Relaxed surfaces of NbMg3FeCo (F-43m)

Miller indices refer to the conventional cell with roughly a = 11.6 Å. A slab's termination, or an adsorbate's site, needn't be the most stable one. Unless it was free, the lattice is the bulk crystal's, which may come from another functional.

A (111) slab (8 Co, 8 Fe, 24 Mg and 8 Nb atoms, net moment 3.7 μB), relaxed in r2SCAN with the first 20 atoms held:
48
Lattice="8.358 0 0 4.179 7.3119 0 0 0 28.0329" pbc="T T F"
Fe 8.358 4.87 11.57
Mg 8.358 1.827 12.097
Mg 5.8 6.311 12.094
Mg 10.916 6.311 12.094
Co 2.813 1.62 12.281
Co 5.545 1.62 12.281
Co 4.179 3.965 12.265
Mg 6.73 3.89 13.799
Mg 9.986 3.89 13.799
Mg 8.358 6.727 13.81
Nb 4.179 2.385 14.223
Mg 1.616 0.904 14.739
Mg 6.742 0.904 14.739
Mg 4.179 5.385 14.744
Fe 4.179 0.849 16.288
Fe 2.916 3.203 16.338
Fe 5.442 3.203 16.338
Mg 8.358 2.959 16.461
Mg 6.742 5.803 16.452
Mg 9.974 5.803 16.452
Nb 8.358 4.846 7.47
Mg 4.179 0.522 8.043
Mg 2.572 3.327 8.034
Mg 5.786 3.327 8.034
Fe 8.358 3.317 9.329
Fe 7.062 5.598 9.364
Fe 9.654 5.598 9.364
Mg 1.597 0.894 9.661
Mg 6.761 0.894 9.661
Mg 4.179 5.394 9.656
Co 4.179 2.4 10.021
Nb 4.179 0.003 10.875
Nb 2.096 3.6 10.86
Nb 6.262 3.6 10.86
Co 4.179 7.31 16.826
Nb 2.112 1.201 17.7
Nb 6.246 1.201 17.7
Nb 4.179 4.898 17.742
Fe 4.179 2.449 18.725
Co 8.358 1.438 19.022
Mg 6.756 3.92 18.987
Mg 9.96 3.92 18.987
Co 5.429 6.596 19.046
Co 11.287 6.596 19.046
Mg 8.358 6.724 18.993
Mg 2.254 1.317 20.547
Mg 6.104 1.317 20.547
Mg 4.179 4.691 20.567

A (111) slab (16 Co, 16 Fe, 48 Mg and 16 Nb atoms, net moment 14.5 μB), relaxed in r2SCAN with the first 40 atoms held:
96
Lattice="8.4219 0 0 0.1273 14.513 0 0 0 28.4457" pbc="T T F"
Mg 1.587 0.907 12.097
Mg 6.749 0.911 12.094
Mg 4.21 5.353 12.094
Mg 2.602 8.167 12.094
Mg 5.861 8.163 12.097
Mg 8.485 12.609 12.094
Co 8.433 3.247 12.281
Co 1.369 5.596 12.265
Co 7.077 5.618 12.281
Co 4.285 10.503 12.281
Co 2.93 12.874 12.281
Co 5.643 12.852 12.265
Mg 4.185 0.517 13.799
Mg 2.569 3.344 13.799
Mg 5.84 3.338 13.81
Mg 8.46 7.773 13.799
Mg 1.693 10.594 13.81
Mg 6.844 10.6 13.799
Nb 8.419 4.812 14.223
Nb 4.272 12.068 14.223
Mg 8.405 1.851 14.739
Mg 2.602 6.3 14.744
Mg 5.861 6.302 14.739
Mg 4.257 9.108 14.739
Mg 1.714 13.558 14.739
Mg 6.876 13.557 14.744
Fe 7.085 4.05 16.288
Fe 1.334 4.121 16.338
Fe 0.081 6.314 16.338
Fe 2.938 11.306 16.288
Fe 5.608 11.378 16.338
Fe 4.355 13.57 16.338
Mg 2.569 1.468 16.461
Mg 5.84 1.477 16.452
Mg 4.237 4.282 16.452
Mg 1.693 8.733 16.452
Mg 6.844 8.725 16.461
Mg 8.511 11.539 16.452
Co 0.011 0.006 16.881
Co 4.285 7.263 16.881
Nb 8.491 9.663 7.509
Mg 6.747 3.841 8.049
Mg 1.609 3.855 8.025
Mg 8.431 6.655 8.045
Mg 5.894 11.177 8.043
Mg 4.289 14.007 8.044
Mg 2.657 11.18 8.052
Fe 7.148 8.901 9.336
Fe 2.914 1.676 9.359
Fe 4.198 3.866 9.375
Fe 1.368 8.904 9.379
Fe 8.487 11.187 9.362
Fe 5.365 1.728 9.518
Mg 8.386 1.843 9.672
Mg 2.592 6.306 9.657
Mg 5.844 6.327 9.651
Mg 4.254 9.106 9.662
Mg 1.669 13.574 9.66
Mg 6.869 13.574 9.676
Co 8.436 4.82 10.044
Co 4.284 12.054 10.04
Nb 2.09 3.609 10.855
Nb 6.369 3.684 10.896
Nb 8.436 7.243 10.869
Nb 2.175 10.877 10.878
Nb 6.379 10.855 10.866
Nb 4.256 14.417 10.886
Fe 4.26 2.376 11.641
Fe 8.493 9.664 11.662
Nb 8.414 2.414 17.702
Nb 6.344 6.031 17.709
Nb 2.213 6.077 17.748
Nb 4.273 9.669 17.722
Nb 2.21 13.278 17.707
Nb 6.468 13.322 17.745
Fe 0.062 4.818 18.614
Fe 4.332 12.14 18.665
Mg 4.199 0.553 18.977
Mg 2.617 3.322 18.952
Mg 5.829 3.32 18.967
Mg 8.478 7.808 18.96
Mg 1.691 10.598 18.983
Mg 6.885 10.6 18.974
Co 1.253 0.711 19.05
Co 7.18 0.727 19.075
Co 4.278 5.756 19.122
Co 2.978 8.028 19.111
Co 5.59 8.01 19.101
Co 0.127 13.05 19.073
Mg 0.03 2.671 20.539
Mg 2.425 13.187 20.549
Mg 1.724 5.77 20.593
Mg 6.796 5.775 20.57
Mg 4.298 10.212 20.596
Mg 6.239 13.189 20.568
Nb 4.264 7.285 20.928

A (100) slab (8 Co, 8 Fe, 24 Mg and 8 Nb atoms, net moment 10.4 μB), relaxed in r2SCAN with the first 19 atoms held:
48
Lattice="8.358 0 0 0 8.4219 0 0 0 26.0716" pbc="T T F"
Fe 4.179 7.085 10.869
Fe 4.179 1.334 10.957
Mg 4.179 4.237 11.154
Mg 1.621 2.602 11.82
Mg 6.737 2.602 11.82
Mg 1.616 5.861 11.819
Mg 6.742 5.861 11.819
Mg 0 0.038 12.48
Fe 2.916 0.081 12.749
Fe 5.442 0.081 12.749
Nb 4.179 6.308 13.322
Nb 4.179 2.259 13.383
Co 2.813 4.285 13.837
Co 5.545 4.285 13.837
Mg 0 4.257 14.113
Mg 1.616 1.693 14.792
Mg 6.742 1.693 14.792
Mg 1.628 6.844 14.791
Mg 6.73 6.844 14.791
Nb 0 1.809 7.373
Nb 0 6.627 7.361
Co 1.227 0.006 8.094
Co 7.131 0.006 8.094
Mg 4.179 8.418 8.219
Mg 2.519 2.536 8.881
Mg 5.839 2.536 8.881
Mg 2.513 5.881 8.869
Mg 5.845 5.881 8.869
Mg 0 4.218 9.463
Co 0 1.473 9.754
Co 0 6.963 9.753
Nb 2.054 8.416 10.366
Nb 6.304 8.416 10.366
Mg 4.179 0.061 15.489
Co 4.179 5.639 15.726
Co 4.179 2.92 15.752
Nb 2.164 4.275 16.238
Nb 6.194 4.275 16.238
Fe 0 2.967 16.945
Fe 0 5.581 16.946
Mg 0 0.063 17.097
Mg 2.541 1.705 17.715
Mg 5.817 1.705 17.715
Mg 2.542 6.845 17.716
Mg 5.817 6.845 17.716
Mg 4.179 4.281 18.352
Fe 1.277 4.276 18.519
Fe 7.081 4.276 18.519

A (110) slab (12 Co, 12 Fe, 36 Mg and 12 Nb atoms, net moment 8.7 μB), relaxed in r2SCAN with the first 30 atoms held:
72
Lattice="8.358 0 0 0 11.8653 0 0 0 27.1523" pbc="T T F"
Co 4.179 6.949 11.341
Fe 0 8.089 11.294
Mg 2.563 0.063 11.611
Mg 5.795 0.063 11.611
Mg 1.616 3.022 11.601
Mg 6.742 3.022 11.601
Nb 4.179 4.53 12.031
Nb 0 10.525 12.193
Mg 1.628 6.005 12.552
Mg 6.73 6.005 12.552
Mg 2.558 8.966 12.552
Mg 5.8 8.966 12.552
Co 0 1.06 12.838
Fe 4.179 2.085 12.835
Nb 2.052 1.534 14.175
Nb 6.306 1.534 14.175
Mg 0 3.711 14.192
Fe 2.916 3.981 14.232
Fe 5.442 3.981 14.232
Mg 4.179 6.682 14.185
Mg 0 8.317 14.194
Co 1.366 11.001 14.214
Co 6.992 11.001 14.214
Mg 4.179 11.276 14.183
Fe 4.179 2.202 15.504
Co 0 1.062 15.552
Mg 1.616 6.041 15.822
Mg 6.742 6.041 15.822
Mg 2.563 9 15.811
Mg 5.795 9 15.811
Mg 1.585 6.007 7.502
Mg 6.773 6.007 7.502
Mg 2.612 8.888 7.542
Mg 5.746 8.888 7.542
Nb 0 10.402 7.931
Nb 4.179 4.625 7.951
Mg 2.64 0.035 8.439
Mg 5.718 0.035 8.439
Mg 1.573 3.081 8.446
Mg 6.785 3.081 8.446
Fe 0 8.076 8.562
Co 4.179 6.856 8.652
Co 2.872 4.999 9.919
Co 5.486 4.999 9.919
Mg 0 0.731 10.037
Mg 4.179 2.381 9.982
Mg 0 5.324 10.029
Nb 2.098 7.45 9.991
Nb 6.26 7.45 9.991
Mg 4.179 9.61 10.048
Fe 1.292 9.941 9.955
Fe 7.066 9.941 9.955
Nb 0 10.524 16.255
Nb 4.179 4.61 16.368
Mg 2.582 0.115 16.77
Mg 5.776 0.115 16.77
Mg 1.608 3.073 16.792
Mg 6.75 3.073 16.792
Co 4.179 7.069 16.977
Fe 0 8.057 17.011
Mg 0 0.728 18.346
Co 2.827 5.157 18.33
Co 5.531 5.157 18.33
Mg 4.179 2.624 18.434
Nb 2.037 7.511 18.354
Nb 6.321 7.511 18.354
Fe 1.258 9.97 18.414
Fe 7.1 9.97 18.414
Mg 4.179 9.571 18.54
Mg 0 5.32 18.624
Co 4.179 6.682 19.473
Fe 0 8.334 19.685

A (331) slab (16 Co, 16 Fe, 48 Mg and 16 Nb atoms, net moment 10.1 μB), relaxed in r2SCAN with the first 48 atoms held:
96
Lattice="8.358 0 0 4.179 18.3333 0 0 0 28.6463" pbc="T T F"
Co 4.179 8.043 11.685
Nb 8.358 11.718 11.693
Mg 8.358 1.651 11.79
Co 8.358 14.203 11.77
Mg 2.558 10.284 12.401
Mg 5.8 10.284 12.401
Mg 8.358 17.094 12.479
Fe 5.442 17.366 12.456
Fe 11.274 17.366 12.456
Mg 1.616 4.28 12.84
Mg 6.742 4.28 12.84
Nb 4.179 5.847 12.913
Nb 6.306 14.971 12.962
Nb 10.41 14.971 12.962
Mg 6.73 7.401 13.081
Mg 9.986 7.401 13.081
Mg 2.563 1.403 13.53
Mg 5.795 1.403 13.53
Mg 4.179 12.907 13.458
Co 6.992 12.646 13.551
Co 9.724 12.646 13.551
Mg 8.358 10.03 14.148
Fe 4.179 15.927 14.103
Fe 4.179 3.652 14.257
Nb 8.358 0.17 14.418
Co 8.358 14.828 14.411
Co 8.358 2.655 14.495
Mg 4.179 8.436 14.515
Mg 6.737 17.069 15.126
Mg 9.979 17.069 15.126
Mg 8.358 5.546 15.204
Fe 2.916 5.818 15.181
Fe 5.442 5.818 15.181
Mg 2.563 11.065 15.566
Mg 5.795 11.065 15.566
Nb 8.358 12.632 15.638
Nb 2.052 3.423 15.687
Nb 6.306 3.423 15.687
Mg 5.807 14.187 15.806
Mg 10.909 14.187 15.806
Mg 4.179 1.359 16.183
Co 1.366 1.098 16.276
Co 6.992 1.098 16.276
Mg 6.742 8.188 16.255
Mg 9.974 8.188 16.255
Fe 4.179 4.378 16.828
Mg 4.179 16.815 16.873
Fe 8.358 10.437 16.982
Mg 2.525 8.848 7.527
Mg 5.833 8.848 7.527
Nb 8.358 10.588 7.546
Mg 2.467 5.785 8.465
Mg 5.891 5.785 8.465
Fe 8.358 8.463 8.699
Co 4.179 7.544 9.138
Mg 8.358 13.159 9.197
Fe 7.116 10.566 9.658
Fe 9.6 10.566 9.658
Mg 4.179 10.27 9.771
Nb 2.073 8.147 10.249
Nb 6.285 8.147 10.249
Mg 6.742 15.764 10.228
Mg 9.975 15.764 10.228
Nb 4.179 17.383 10.339
Mg 8.358 5.962 10.631
Mg 5.756 12.907 10.828
Mg 10.96 12.907 10.828
Co 2.817 5.923 10.949
Co 5.541 5.923 10.949
Mg 4.179 3.573 11.155
Fe 8.358 9.181 11.435
Fe 4.179 15.274 11.447
Co 8.358 3.132 17.064
Nb 4.179 6.956 17.081
Co 4.179 9.475 17.141
Mg 8.358 15.169 17.166
Mg 1.624 5.514 17.883
Mg 6.734 5.514 17.883
Mg 4.179 12.342 17.929
Fe 7.122 12.657 17.945
Fe 9.594 12.657 17.945
Mg 2.369 2.564 18.379
Mg 5.989 2.564 18.379
Nb 6.27 10.224 18.404
Nb 10.446 10.224 18.404
Co 2.814 7.917 18.783
Co 5.544 7.917 18.783
Mg 8.358 8.113 19.008
Mg 4.179 5.857 19.738
Co 4.179 10.148 19.678
Fe 8.358 11.15 19.675
Nb 8.358 13.586 19.818
Mg 5.828 12.028 20.571
Mg 10.888 12.028 20.571
Mg 2.448 8.882 21.057
Mg 5.911 8.882 21.057
